Relaxed structures from a DFT study of these cases:
- a 2-atom Ti cluster on Cu(111)
- a single Ti adatom on Cu(111)
- a 3-atom Ti cluster on Cu(111)
- a 4-atom Ti cluster on Cu(111)
- a 5-atom Ti cluster on Cu(111)
- a 6-atom Ti cluster on Cu(111)

They can include metastable forms and reference structures, such as a clean host or a free molecule. Learned potentials proposed many of the starting structures, and made any amorphous part.

A slab (Cu64Ti5), relaxed in RPBE with the first 32 atoms held:
69
Lattice="10.3891 0 0 5.1946 8.9972 0 0 0 25.4805" pbc="T T F"
Cu 1.299 0.75 2.063
Cu 3.896 0.75 2.063
Cu 6.493 0.75 2.063
Cu 9.091 0.75 2.063
Cu 2.598 2.999 2.063
Cu 5.194 2.999 2.063
Cu 7.792 2.999 2.063
Cu 10.389 2.999 2.063
Cu 3.896 5.249 2.063
Cu 6.493 5.249 2.063
Cu 9.091 5.249 2.063
Cu 11.688 5.249 2.063
Cu 5.194 7.498 2.063
Cu 7.792 7.498 2.063
Cu 10.389 7.498 2.063
Cu 12.987 7.498 2.063
Cu 2.598 1.5 4.184
Cu 5.194 1.5 4.184
Cu 7.792 1.5 4.184
Cu 10.389 1.5 4.184
Cu 3.896 3.749 4.184
Cu 6.493 3.749 4.184
Cu 9.091 3.749 4.184
Cu 11.688 3.749 4.184
Cu 5.194 5.998 4.184
Cu 7.792 5.998 4.184
Cu 10.389 5.998 4.184
Cu 12.987 5.998 4.184
Cu 6.493 8.248 4.184
Cu 9.091 8.248 4.184
Cu 11.688 8.248 4.184
Cu 14.286 8.248 4.184
Cu 3.896 6.727 6.224
Cu 7.807 0.004 6.265
Cu 10.374 0.005 6.266
Cu 3.896 2.245 6.276
Cu 9.091 2.232 6.342
Cu 6.494 2.259 6.266
Cu 11.687 2.259 6.266
Cu 5.202 4.51 6.281
Cu 7.8 4.495 6.316
Cu 10.381 4.495 6.316
Cu 12.979 4.51 6.281
Cu 6.505 6.744 6.265
Cu 9.091 6.749 6.286
Cu 11.676 6.744 6.265
Cu 7.791 8.995 6.279
Cu 10.39 8.995 6.279
Cu 1.253 0.777 8.332
Cu 6.538 0.777 8.332
Cu 5.153 7.453 8.298
Cu 13.028 7.453 8.298
Cu 3.896 0.749 8.412
Cu 2.607 3.043 8.376
Cu 5.185 3.044 8.375
Cu 7.779 2.998 8.442
Cu 10.402 2.997 8.442
Cu 3.896 5.244 8.39
Cu 6.49 5.263 8.443
Cu 9.091 5.256 8.439
Cu 11.691 5.262 8.443
Cu 7.775 7.473 8.414
Cu 10.407 7.472 8.415
Cu 9.09 0.692 8.594
Ti 6.34 8.292 10.427
Ti 11.843 8.294 10.427
Ti 2.486 1.502 10.54
Ti 5.309 1.505 10.539
Ti 9.09 8.265 10.679

A slab (Cu64Ti5), relaxed in PBEsol with the first 32 atoms held:
69
Lattice="10.08 0 0 5.04 8.7295 0 0 0 24.7222" pbc="T T F"
Cu 1.26 0.728 2.002
Cu 3.78 0.728 2.002
Cu 6.3 0.728 2.002
Cu 8.82 0.728 2.002
Cu 2.52 2.91 2.002
Cu 5.04 2.91 2.002
Cu 7.56 2.91 2.002
Cu 10.08 2.91 2.002
Cu 3.78 5.093 2.002
Cu 6.3 5.093 2.002
Cu 8.82 5.093 2.002
Cu 11.34 5.093 2.002
Cu 5.04 7.275 2.002
Cu 7.56 7.275 2.002
Cu 10.08 7.275 2.002
Cu 12.6 7.275 2.002
Cu 2.52 1.455 4.06
Cu 5.04 1.455 4.06
Cu 7.56 1.455 4.06
Cu 10.08 1.455 4.06
Cu 3.78 3.637 4.06
Cu 6.3 3.637 4.06
Cu 8.82 3.637 4.06
Cu 11.34 3.637 4.06
Cu 5.04 5.819 4.06
Cu 7.56 5.819 4.06
Cu 10.08 5.819 4.06
Cu 12.6 5.819 4.06
Cu 6.3 8.002 4.06
Cu 8.82 8.002 4.06
Cu 11.34 8.002 4.06
Cu 13.861 8.002 4.06
Cu 3.781 6.523 6.039
Cu 7.576 0.007 6.084
Cu 10.064 0.007 6.085
Cu 3.78 2.182 6.096
Cu 6.301 2.195 6.088
Cu 11.338 2.195 6.088
Cu 5.047 4.376 6.106
Cu 7.567 4.362 6.137
Cu 10.073 4.362 6.137
Cu 12.593 4.377 6.105
Cu 6.311 6.54 6.08
Cu 8.82 6.545 6.097
Cu 11.329 6.54 6.08
Cu 7.557 8.728 6.093
Cu 10.082 8.728 6.093
Cu 8.82 2.17 6.159
Cu 4.997 7.23 8.043
Cu 12.644 7.229 8.041
Cu 1.214 0.748 8.093
Cu 6.346 0.748 8.093
Cu 2.528 2.953 8.135
Cu 5.031 2.952 8.136
Cu 3.778 0.723 8.156
Cu 7.548 2.91 8.201
Cu 10.091 2.91 8.201
Cu 3.78 5.087 8.161
Cu 6.299 5.109 8.21
Cu 8.82 5.102 8.201
Cu 11.341 5.109 8.212
Cu 7.548 7.251 8.152
Cu 10.094 7.252 8.153
Cu 8.82 0.677 8.337
Ti 6.151 7.984 10.106
Ti 11.5 7.981 10.104
Ti 2.42 1.462 10.233
Ti 5.141 1.455 10.232
Ti 8.821 7.985 10.376

A slab (Cu64Ti5, net moment 4.9 μB), relaxed in RPBE with the first 32 atoms held:
69
Lattice="10.3891 0 0 5.1946 8.9972 0 0 0 25.4805" pbc="T T F"
Cu 1.299 0.75 2.063
Cu 3.896 0.75 2.063
Cu 6.493 0.75 2.063
Cu 9.091 0.75 2.063
Cu 2.598 2.999 2.063
Cu 5.194 2.999 2.063
Cu 7.792 2.999 2.063
Cu 10.389 2.999 2.063
Cu 3.896 5.249 2.063
Cu 6.493 5.249 2.063
Cu 9.091 5.249 2.063
Cu 11.688 5.249 2.063
Cu 5.194 7.498 2.063
Cu 7.792 7.498 2.063
Cu 10.389 7.498 2.063
Cu 12.987 7.498 2.063
Cu 2.598 1.5 4.184
Cu 5.194 1.5 4.184
Cu 7.792 1.5 4.184
Cu 10.389 1.5 4.184
Cu 3.896 3.749 4.184
Cu 6.493 3.749 4.184
Cu 9.091 3.749 4.184
Cu 11.688 3.749 4.184
Cu 5.194 5.998 4.184
Cu 7.792 5.998 4.184
Cu 10.389 5.998 4.184
Cu 12.987 5.998 4.184
Cu 6.493 8.248 4.184
Cu 9.091 8.248 4.184
Cu 11.688 8.248 4.184
Cu 14.286 8.248 4.184
Cu 6.508 6.732 6.243
Cu 9.075 6.732 6.242
Cu 2.597 0.007 6.3
Cu 5.197 0.006 6.261
Cu 7.792 0.001 6.28
Cu 10.387 0.006 6.261
Cu 3.897 2.252 6.312
Cu 6.489 2.255 6.27
Cu 9.095 2.255 6.27
Cu 11.687 2.252 6.312
Cu 5.186 4.496 6.297
Cu 7.792 4.496 6.276
Cu 10.398 4.497 6.297
Cu 12.986 4.506 6.301
Cu 11.697 6.744 6.26
Cu 14.276 6.745 6.26
Cu 5.257 7.46 8.274
Cu 10.326 7.459 8.271
Cu 1.292 0.739 8.426
Cu 3.904 0.738 8.426
Cu 6.47 0.788 8.383
Cu 9.113 0.788 8.383
Cu 2.597 3.025 8.42
Cu 5.203 3.005 8.44
Cu 7.792 3.024 8.374
Cu 10.381 3.005 8.44
Cu 6.502 5.242 8.39
Cu 9.082 5.241 8.39
Cu 3.916 5.263 8.446
Cu 11.668 5.263 8.448
Cu 7.792 7.492 8.383
Cu 12.986 7.51 8.393
Ti 11.466 8.163 10.464
Ti 14.5 8.164 10.466
Ti 7.789 1.393 10.597
Ti 12.99 6.041 10.673
Ti 12.982 8.35 12.48

A slab (Cu64Ti5, net moment 3.9 μB), relaxed in PBEsol with the first 32 atoms held:
69
Lattice="10.08 0 0 5.04 8.7295 0 0 0 24.7222" pbc="T T F"
Cu 1.26 0.728 2.002
Cu 3.78 0.728 2.002
Cu 6.3 0.728 2.002
Cu 8.82 0.728 2.002
Cu 2.52 2.91 2.002
Cu 5.04 2.91 2.002
Cu 7.56 2.91 2.002
Cu 10.08 2.91 2.002
Cu 3.78 5.093 2.002
Cu 6.3 5.093 2.002
Cu 8.82 5.093 2.002
Cu 11.34 5.093 2.002
Cu 5.04 7.275 2.002
Cu 7.56 7.275 2.002
Cu 10.08 7.275 2.002
Cu 12.6 7.275 2.002
Cu 2.52 1.455 4.06
Cu 5.04 1.455 4.06
Cu 7.56 1.455 4.06
Cu 10.08 1.455 4.06
Cu 3.78 3.637 4.06
Cu 6.3 3.637 4.06
Cu 8.82 3.637 4.06
Cu 11.34 3.637 4.06
Cu 5.04 5.819 4.06
Cu 7.56 5.819 4.06
Cu 10.08 5.819 4.06
Cu 12.6 5.819 4.06
Cu 6.3 8.002 4.06
Cu 8.82 8.002 4.06
Cu 11.34 8.002 4.06
Cu 13.861 8.002 4.06
Cu 2.52 0.007 6.12
Cu 5.04 0.008 6.08
Cu 7.56 0.004 6.098
Cu 10.08 0.008 6.081
Cu 3.78 2.186 6.131
Cu 6.295 2.19 6.089
Cu 8.826 2.19 6.089
Cu 11.34 2.186 6.131
Cu 5.035 4.36 6.116
Cu 7.56 4.366 6.094
Cu 10.085 4.361 6.116
Cu 12.6 4.37 6.122
Cu 6.316 6.532 6.062
Cu 8.803 6.532 6.061
Cu 11.347 6.541 6.076
Cu 13.854 6.541 6.076
Cu 5.102 7.235 8.026
Cu 10.017 7.236 8.024
Cu 6.282 0.765 8.14
Cu 8.837 0.768 8.14
Cu 7.56 2.945 8.121
Cu 7.56 7.271 8.141
Cu 12.601 7.283 8.133
Cu 1.253 0.72 8.184
Cu 3.786 0.72 8.184
Cu 2.52 2.933 8.18
Cu 5.049 2.914 8.203
Cu 10.072 2.915 8.202
Cu 3.804 5.102 8.197
Cu 6.309 5.087 8.153
Cu 8.811 5.087 8.153
Cu 11.317 5.104 8.2
Ti 11.109 7.925 10.135
Ti 14.092 7.935 10.136
Ti 7.554 1.431 10.269
Ti 12.605 5.836 10.346
Ti 12.599 8.138 12.077

A slab (Cu64Ti6, net moment 5 μB), relaxed in r2SCAN+rVV10 with the first 32 atoms held:
70
Lattice="10.0709 0 0 5.0354 8.7217 0 0 0 24.7" pbc="T T F"
Cu 1.259 0.727 2
Cu 3.777 0.727 2
Cu 6.294 0.727 2
Cu 8.812 0.727 2
Cu 2.518 2.907 2
Cu 5.035 2.907 2
Cu 7.553 2.907 2
Cu 10.071 2.907 2
Cu 3.777 5.088 2
Cu 6.294 5.088 2
Cu 8.812 5.088 2
Cu 11.33 5.088 2
Cu 5.035 7.268 2
Cu 7.553 7.268 2
Cu 10.071 7.268 2
Cu 12.589 7.268 2
Cu 2.518 1.454 4.056
Cu 5.035 1.454 4.056
Cu 7.553 1.454 4.056
Cu 10.071 1.454 4.056
Cu 3.777 3.634 4.056
Cu 6.294 3.634 4.056
Cu 8.812 3.634 4.056
Cu 11.33 3.634 4.056
Cu 5.035 5.814 4.056
Cu 7.553 5.814 4.056
Cu 10.071 5.814 4.056
Cu 12.589 5.814 4.056
Cu 6.294 7.995 4.056
Cu 8.812 7.995 4.056
Cu 11.33 7.995 4.056
Cu 13.848 7.995 4.056
Cu 2.523 0 6.148
Cu 10.088 0.043 6.083
Cu 1.272 2.189 6.099
Cu 3.785 2.174 6.111
Cu 6.283 2.175 6.071
Cu 8.788 2.164 6.062
Cu 2.518 4.355 6.09
Cu 5.027 4.367 6.092
Cu 7.553 4.352 6.133
Cu 10.04 4.359 6.059
Cu 3.783 6.545 6.077
Cu 6.316 6.548 6.074
Cu 11.335 6.55 6.115
Cu 10.044 8.699 6.1
Cu 12.621 8.71 6.062
Cu 8.822 6.523 6.17
Cu 6.336 0.639 8.017
Cu 9.993 2.87 8.048
Cu 5.069 7.358 8.039
Cu 5.07 2.935 8.149
Cu 11.238 5.034 8.068
Cu 3.733 5.137 8.147
Cu 6.266 5.153 8.129
Cu 3.811 0.738 8.245
Cu 8.827 0.713 8.197
Cu 1.279 0.776 8.231
Cu 7.545 2.81 8.157
Cu 2.557 2.905 8.178
Cu 7.557 7.275 8.22
Cu 12.629 7.288 8.188
Cu 8.768 5.033 8.323
Cu 10.094 7.25 8.272
Ti 5.64 1.524 10.184
Ti 11.174 3.358 10.188
Ti 12.173 5.775 10.235
Ti 4.937 6.181 10.242
Ti 6.682 3.886 10.259
Ti 3.947 3.814 10.392

A slab (Cu64Ti6, net moment 1.9 μB), relaxed in r2SCAN+rVV10 with the first 32 atoms held:
70
Lattice="10.0709 0 0 5.0354 8.7217 0 0 0 24.7" pbc="T T F"
Cu 1.259 0.727 2
Cu 3.777 0.727 2
Cu 6.294 0.727 2
Cu 8.812 0.727 2
Cu 2.518 2.907 2
Cu 5.035 2.907 2
Cu 7.553 2.907 2
Cu 10.071 2.907 2
Cu 3.777 5.088 2
Cu 6.294 5.088 2
Cu 8.812 5.088 2
Cu 11.33 5.088 2
Cu 5.035 7.268 2
Cu 7.553 7.268 2
Cu 10.071 7.268 2
Cu 12.589 7.268 2
Cu 2.518 1.454 4.056
Cu 5.035 1.454 4.056
Cu 7.553 1.454 4.056
Cu 10.071 1.454 4.056
Cu 3.777 3.634 4.056
Cu 6.294 3.634 4.056
Cu 8.812 3.634 4.056
Cu 11.33 3.634 4.056
Cu 5.035 5.814 4.056
Cu 7.553 5.814 4.056
Cu 10.071 5.814 4.056
Cu 12.589 5.814 4.056
Cu 6.294 7.995 4.056
Cu 8.812 7.995 4.056
Cu 11.33 7.995 4.056
Cu 13.848 7.995 4.056
Cu 0.008 0.009 6.109
Cu 1.261 2.184 6.101
Cu 3.774 2.193 6.102
Cu 6.26 2.158 6.093
Cu 8.808 2.179 6.066
Cu 5.08 4.337 6.079
Cu 2.532 4.369 6.057
Cu 7.563 4.366 6.106
Cu 10.075 4.361 6.103
Cu 8.8 6.536 6.108
Cu 11.34 6.532 6.103
Cu 13.85 6.592 6.077
Cu 7.543 8.713 6.105
Cu 10.07 8.719 6.054
Cu 12.554 8.704 6.096
Cu 6.286 6.537 6.166
Cu 3.908 5.166 7.971
Cu 3.82 0.71 8.075
Cu 8.725 0.695 8.07
Cu 7.473 2.856 8.061
Cu 10.018 2.875 8.148
Cu 2.53 2.955 8.138
Cu 11.379 5.073 8.14
Cu 10.079 7.308 8.082
Cu 1.295 0.735 8.196
Cu 6.268 0.712 8.188
Cu 8.831 5.107 8.201
Cu 4.996 2.928 8.313
Cu 6.344 5.076 8.25
Cu 12.588 7.227 8.309
Cu 5.048 7.324 8.252
Cu 7.583 7.285 8.259
Ti 3.015 4.639 10.132
Ti 9.845 1.151 10.216
Ti 2.826 1.595 10.207
Ti 8.454 3.533 10.212
Ti 10.336 5.981 10.209
Ti 11.04 3.447 10.505

A slab (Cu64Ti6, net moment 7.8 μB), relaxed in r2SCAN+rVV10 with the first 32 atoms held:
70
Lattice="10.0709 0 0 5.0354 8.7217 0 0 0 24.7" pbc="T T F"
Cu 1.259 0.727 2
Cu 3.777 0.727 2
Cu 6.294 0.727 2
Cu 8.812 0.727 2
Cu 2.518 2.907 2
Cu 5.035 2.907 2
Cu 7.553 2.907 2
Cu 10.071 2.907 2
Cu 3.777 5.088 2
Cu 6.294 5.088 2
Cu 8.812 5.088 2
Cu 11.33 5.088 2
Cu 5.035 7.268 2
Cu 7.553 7.268 2
Cu 10.071 7.268 2
Cu 12.589 7.268 2
Cu 2.518 1.454 4.056
Cu 5.035 1.454 4.056
Cu 7.553 1.454 4.056
Cu 10.071 1.454 4.056
Cu 3.777 3.634 4.056
Cu 6.294 3.634 4.056
Cu 8.812 3.634 4.056
Cu 11.33 3.634 4.056
Cu 5.035 5.814 4.056
Cu 7.553 5.814 4.056
Cu 10.071 5.814 4.056
Cu 12.589 5.814 4.056
Cu 6.294 7.995 4.056
Cu 8.812 7.995 4.056
Cu 11.33 7.995 4.056
Cu 13.848 7.995 4.056
Cu 3.808 2.161 6.045
Cu 5.042 0.006 6.087
Cu 7.556 0.006 6.093
Cu 6.288 2.175 6.085
Cu 8.813 2.177 6.082
Cu 11.317 2.17 6.059
Cu 5.034 4.369 6.122
Cu 7.539 4.367 6.082
Cu 10.067 4.361 6.091
Cu 12.588 4.376 6.071
Cu 3.78 6.542 6.13
Cu 8.806 6.545 6.091
Cu 11.333 6.545 6.072
Cu 7.553 8.712 6.111
Cu 15.1 8.717 6.132
Cu 6.284 6.548 6.151
Cu 2.592 2.854 7.966
Cu 7.509 2.888 8.083
Cu 10.077 2.897 8.131
Cu 8.766 5.093 8.125
Cu 11.324 5.118 8.126
Cu 10.077 7.317 8.097
Cu 12.572 7.311 8.147
Cu 1.291 0.725 8.174
Cu 3.785 0.72 8.158
Cu 6.285 0.738 8.161
Cu 8.777 0.742 8.197
Cu 5.037 2.904 8.157
Cu 3.769 5.063 8.221
Cu 6.288 5.083 8.212
Cu 7.564 7.265 8.214
Cu 5.006 7.286 8.27
Ti 11.686 3.499 10.099
Ti 9.983 5.915 10.246
Ti 8.725 3.534 10.253
Ti 10.1 1.329 10.351
Ti 12.595 6.022 10.356
Ti 10.496 4.161 12.089

A slab (Cu64Ti6, net moment 7.6 μB), relaxed in r2SCAN+rVV10 with the first 32 atoms held:
70
Lattice="10.0709 0 0 5.0354 8.7217 0 0 0 24.7" pbc="T T F"
Cu 1.259 0.727 2
Cu 3.777 0.727 2
Cu 6.294 0.727 2
Cu 8.812 0.727 2
Cu 2.518 2.907 2
Cu 5.035 2.907 2
Cu 7.553 2.907 2
Cu 10.071 2.907 2
Cu 3.777 5.088 2
Cu 6.294 5.088 2
Cu 8.812 5.088 2
Cu 11.33 5.088 2
Cu 5.035 7.268 2
Cu 7.553 7.268 2
Cu 10.071 7.268 2
Cu 12.589 7.268 2
Cu 2.518 1.454 4.056
Cu 5.035 1.454 4.056
Cu 7.553 1.454 4.056
Cu 10.071 1.454 4.056
Cu 3.777 3.634 4.056
Cu 6.294 3.634 4.056
Cu 8.812 3.634 4.056
Cu 11.33 3.634 4.056
Cu 5.035 5.814 4.056
Cu 7.553 5.814 4.056
Cu 10.071 5.814 4.056
Cu 12.589 5.814 4.056
Cu 6.294 7.995 4.056
Cu 8.812 7.995 4.056
Cu 11.33 7.995 4.056
Cu 13.848 7.995 4.056
Cu 8.818 6.576 6.049
Cu 5.028 0.006 6.093
Cu 7.553 0.001 6.099
Cu 1.26 2.184 6.088
Cu 3.76 2.178 6.09
Cu 6.287 2.179 6.065
Cu 8.817 2.179 6.089
Cu 2.528 4.354 6.132
Cu 5.037 4.371 6.123
Cu 7.543 4.352 6.083
Cu 10.087 4.359 6.055
Cu 6.291 6.529 6.13
Cu 11.34 6.554 6.105
Cu 5.04 8.701 6.073
Cu 7.564 8.714 6.082
Cu 3.774 6.532 6.151
Cu 8.836 5.177 7.98
Cu 1.303 0.689 8.068
Cu 6.24 0.718 8.122
Cu 8.867 0.687 8.115
Cu 4.992 2.881 8.1
Cu 7.521 2.859 8.121
Cu 10.073 2.939 8.131
Cu 11.329 5.133 8.146
Cu 3.767 0.719 8.168
Cu 2.51 2.875 8.234
Cu 5.05 7.257 8.21
Cu 7.561 7.265 8.157
Cu 10.077 7.283 8.162
Cu 12.592 7.295 8.217
Cu 3.777 5.06 8.261
Cu 6.327 5.071 8.254
Ti 8.676 3.971 10.096
Ti 7.6 1.229 10.242
Ti 10.288 1.489 10.246
Ti 6.067 3.342 10.349
Ti 11.362 3.831 10.354
Ti 8.753 2.596 12.101

A slab (Cu64Ti6, net moment 0.5 μB), relaxed in RPBE with the first 32 atoms held:
70
Lattice="10.3891 0 0 5.1946 8.9972 0 0 0 25.4805" pbc="T T F"
Cu 1.299 0.75 2.063
Cu 3.896 0.75 2.063
Cu 6.493 0.75 2.063
Cu 9.091 0.75 2.063
Cu 2.598 2.999 2.063
Cu 5.194 2.999 2.063
Cu 7.792 2.999 2.063
Cu 10.389 2.999 2.063
Cu 3.896 5.249 2.063
Cu 6.493 5.249 2.063
Cu 9.091 5.249 2.063
Cu 11.688 5.249 2.063
Cu 5.194 7.498 2.063
Cu 7.792 7.498 2.063
Cu 10.389 7.498 2.063
Cu 12.987 7.498 2.063
Cu 2.598 1.5 4.184
Cu 5.194 1.5 4.184
Cu 7.792 1.5 4.184
Cu 10.389 1.5 4.184
Cu 3.896 3.749 4.184
Cu 6.493 3.749 4.184
Cu 9.091 3.749 4.184
Cu 11.688 3.749 4.184
Cu 5.194 5.998 4.184
Cu 7.792 5.998 4.184
Cu 10.389 5.998 4.184
Cu 12.987 5.998 4.184
Cu 6.493 8.248 4.184
Cu 9.091 8.248 4.184
Cu 11.688 8.248 4.184
Cu 14.286 8.248 4.184
Cu 2.611 4.505 6.242
Cu 10.388 8.993 6.249
Cu 10.391 0.008 6.285
Cu 6.462 2.231 6.287
Cu 9.087 2.248 6.274
Cu 3.893 2.261 6.295
Cu 11.684 2.253 6.283
Cu 5.243 4.477 6.261
Cu 7.799 4.497 6.284
Cu 10.39 4.494 6.286
Cu 11.698 6.738 6.297
Cu 9.081 6.753 6.281
Cu 14.292 6.801 6.259
Cu 7.793 8.985 6.277
Cu 12.958 8.98 6.289
Cu 6.489 6.746 6.361
Cu 4.022 5.324 8.21
Cu 3.936 0.733 8.347
Cu 7.71 2.951 8.346
Cu 1.343 0.724 8.379
Cu 6.466 0.734 8.409
Cu 9.008 0.712 8.352
Cu 2.591 3.044 8.387
Cu 10.338 2.97 8.442
Cu 11.731 5.219 8.391
Cu 9.086 5.293 8.385
Cu 10.398 7.531 8.357
Cu 6.533 5.228 8.503
Cu 5.198 7.548 8.503
Cu 7.82 7.513 8.523
Cu 5.128 3.02 8.586
Cu 12.976 7.437 8.573
Ti 3.053 4.743 10.385
Ti 10.341 1.236 10.47
Ti 2.742 1.662 10.465
Ti 8.844 3.804 10.472
Ti 10.594 6.007 10.47
Ti 11.359 3.541 10.94

A slab (Cu64Ti6, net moment 0.9 μB), relaxed in PBEsol with the first 32 atoms held:
70
Lattice="10.08 0 0 5.04 8.7295 0 0 0 24.7222" pbc="T T F"
Cu 1.26 0.728 2.002
Cu 3.78 0.728 2.002
Cu 6.3 0.728 2.002
Cu 8.82 0.728 2.002
Cu 2.52 2.91 2.002
Cu 5.04 2.91 2.002
Cu 7.56 2.91 2.002
Cu 10.08 2.91 2.002
Cu 3.78 5.093 2.002
Cu 6.3 5.093 2.002
Cu 8.82 5.093 2.002
Cu 11.34 5.093 2.002
Cu 5.04 7.275 2.002
Cu 7.56 7.275 2.002
Cu 10.08 7.275 2.002
Cu 12.6 7.275 2.002
Cu 2.52 1.455 4.06
Cu 5.04 1.455 4.06
Cu 7.56 1.455 4.06
Cu 10.08 1.455 4.06
Cu 3.78 3.637 4.06
Cu 6.3 3.637 4.06
Cu 8.82 3.637 4.06
Cu 11.34 3.637 4.06
Cu 5.04 5.819 4.06
Cu 7.56 5.819 4.06
Cu 10.08 5.819 4.06
Cu 12.6 5.819 4.06
Cu 6.3 8.002 4.06
Cu 8.82 8.002 4.06
Cu 11.34 8.002 4.06
Cu 13.861 8.002 4.06
Cu 10.081 0.006 6.107
Cu 3.779 2.193 6.114
Cu 6.267 2.163 6.106
Cu 8.812 2.178 6.091
Cu 11.336 2.182 6.098
Cu 5.089 4.342 6.08
Cu 2.535 4.373 6.054
Cu 7.565 4.363 6.107
Cu 10.078 4.361 6.099
Cu 11.349 6.54 6.114
Cu 8.808 6.553 6.101
Cu 13.865 6.601 6.079
Cu 7.56 8.716 6.1
Cu 10.078 8.728 6.065
Cu 12.568 8.712 6.107
Cu 6.294 6.544 6.179
Cu 3.901 5.164 7.967
Cu 1.3 0.706 8.142
Cu 3.817 0.711 8.106
Cu 8.733 0.685 8.107
Cu 7.477 2.857 8.104
Cu 2.511 2.955 8.13
Cu 8.82 5.135 8.144
Cu 11.375 5.063 8.131
Cu 10.085 7.313 8.107
Cu 6.27 0.711 8.173
Cu 10.026 2.878 8.179
Cu 4.976 2.929 8.342
Cu 6.339 5.072 8.262
Cu 12.585 7.212 8.337
Cu 5.043 7.321 8.261
Cu 7.581 7.286 8.28
Ti 2.98 4.627 10.083
Ti 9.997 1.184 10.164
Ti 2.686 1.626 10.151
Ti 8.545 3.689 10.164
Ti 10.307 5.871 10.153
Ti 11.014 3.444 10.61

A slab (Cu64Ti6, net moment 0.9 μB), relaxed in RPBE with the first 32 atoms held:
70
Lattice="10.3891 0 0 5.1946 8.9972 0 0 0 25.4805" pbc="T T F"
Cu 1.299 0.75 2.063
Cu 3.896 0.75 2.063
Cu 6.493 0.75 2.063
Cu 9.091 0.75 2.063
Cu 2.598 2.999 2.063
Cu 5.194 2.999 2.063
Cu 7.792 2.999 2.063
Cu 10.389 2.999 2.063
Cu 3.896 5.249 2.063
Cu 6.493 5.249 2.063
Cu 9.091 5.249 2.063
Cu 11.688 5.249 2.063
Cu 5.194 7.498 2.063
Cu 7.792 7.498 2.063
Cu 10.389 7.498 2.063
Cu 12.987 7.498 2.063
Cu 2.598 1.5 4.184
Cu 5.194 1.5 4.184
Cu 7.792 1.5 4.184
Cu 10.389 1.5 4.184
Cu 3.896 3.749 4.184
Cu 6.493 3.749 4.184
Cu 9.091 3.749 4.184
Cu 11.688 3.749 4.184
Cu 5.194 5.998 4.184
Cu 7.792 5.998 4.184
Cu 10.389 5.998 4.184
Cu 12.987 5.998 4.184
Cu 6.493 8.248 4.184
Cu 9.091 8.248 4.184
Cu 11.688 8.248 4.184
Cu 14.286 8.248 4.184
Cu 9.092 6.789 6.217
Cu 5.191 0.005 6.271
Cu 6.483 2.249 6.265
Cu 9.091 2.247 6.276
Cu 1.303 2.253 6.264
Cu 3.889 2.259 6.292
Cu 2.598 4.496 6.324
Cu 5.195 4.5 6.319
Cu 7.774 4.487 6.255
Cu 10.407 4.49 6.25
Cu 3.894 6.74 6.329
Cu 6.488 6.733 6.31
Cu 11.695 6.739 6.306
Cu 5.195 8.984 6.261
Cu 7.804 8.995 6.256
Cu 12.982 8.992 6.279
Cu 9.092 5.349 8.187
Cu 1.35 0.717 8.31
Cu 3.892 0.746 8.393
Cu 6.444 0.738 8.371
Cu 9.114 0.703 8.364
Cu 5.17 2.981 8.433
Cu 7.771 2.971 8.37
Cu 10.398 2.995 8.383
Cu 5.206 7.496 8.445
Cu 7.795 7.504 8.39
Cu 10.387 7.51 8.386
Cu 2.587 2.974 8.474
Cu 3.892 5.226 8.479
Cu 6.521 5.24 8.508
Cu 11.663 5.258 8.48
Cu 12.978 7.509 8.451
Ti 9.051 4.145 10.373
Ti 7.846 1.386 10.534
Ti 10.519 1.418 10.517
Ti 6.518 3.538 10.685
Ti 11.623 3.686 10.729
Ti 9.165 2.773 12.409

A slab (Cu64Ti6, net moment 1 μB), relaxed in PBEsol with the first 32 atoms held:
70
Lattice="10.08 0 0 5.04 8.7295 0 0 0 24.7222" pbc="T T F"
Cu 1.26 0.728 2.002
Cu 3.78 0.728 2.002
Cu 6.3 0.728 2.002
Cu 8.82 0.728 2.002
Cu 2.52 2.91 2.002
Cu 5.04 2.91 2.002
Cu 7.56 2.91 2.002
Cu 10.08 2.91 2.002
Cu 3.78 5.093 2.002
Cu 6.3 5.093 2.002
Cu 8.82 5.093 2.002
Cu 11.34 5.093 2.002
Cu 5.04 7.275 2.002
Cu 7.56 7.275 2.002
Cu 10.08 7.275 2.002
Cu 12.6 7.275 2.002
Cu 2.52 1.455 4.06
Cu 5.04 1.455 4.06
Cu 7.56 1.455 4.06
Cu 10.08 1.455 4.06
Cu 3.78 3.637 4.06
Cu 6.3 3.637 4.06
Cu 8.82 3.637 4.06
Cu 11.34 3.637 4.06
Cu 5.04 5.819 4.06
Cu 7.56 5.819 4.06
Cu 10.08 5.819 4.06
Cu 12.6 5.819 4.06
Cu 6.3 8.002 4.06
Cu 8.82 8.002 4.06
Cu 11.34 8.002 4.06
Cu 13.861 8.002 4.06
Cu 8.82 6.589 6.037
Cu 2.526 0.004 6.088
Cu 5.03 0 6.079
Cu 1.267 2.181 6.086
Cu 3.783 2.189 6.106
Cu 6.294 2.184 6.085
Cu 8.819 2.178 6.091
Cu 2.522 4.365 6.137
Cu 5.039 4.363 6.143
Cu 7.542 4.356 6.072
Cu 10.099 4.356 6.071
Cu 3.781 6.538 6.147
Cu 6.295 6.538 6.123
Cu 11.345 6.538 6.124
Cu 5.046 8.719 6.093
Cu 12.598 8.715 6.085
Cu 8.822 5.192 7.944
Cu 1.304 0.709 8.114
Cu 3.787 0.718 8.15
Cu 6.254 0.7 8.082
Cu 8.816 0.681 8.114
Cu 7.553 2.9 8.133
Cu 10.085 2.895 8.126
Cu 7.565 7.287 8.145
Cu 2.524 2.884 8.185
Cu 5.04 2.883 8.208
Cu 3.781 5.068 8.235
Cu 6.323 5.101 8.232
Cu 11.32 5.099 8.234
Cu 5.05 7.277 8.203
Cu 10.081 7.284 8.15
Cu 12.593 7.273 8.206
Ti 8.827 4.083 10.08
Ti 7.47 1.341 10.21
Ti 10.087 1.363 10.236
Ti 11.303 3.527 10.353
Ti 6.346 3.55 10.387
Ti 8.732 2.742 12.035
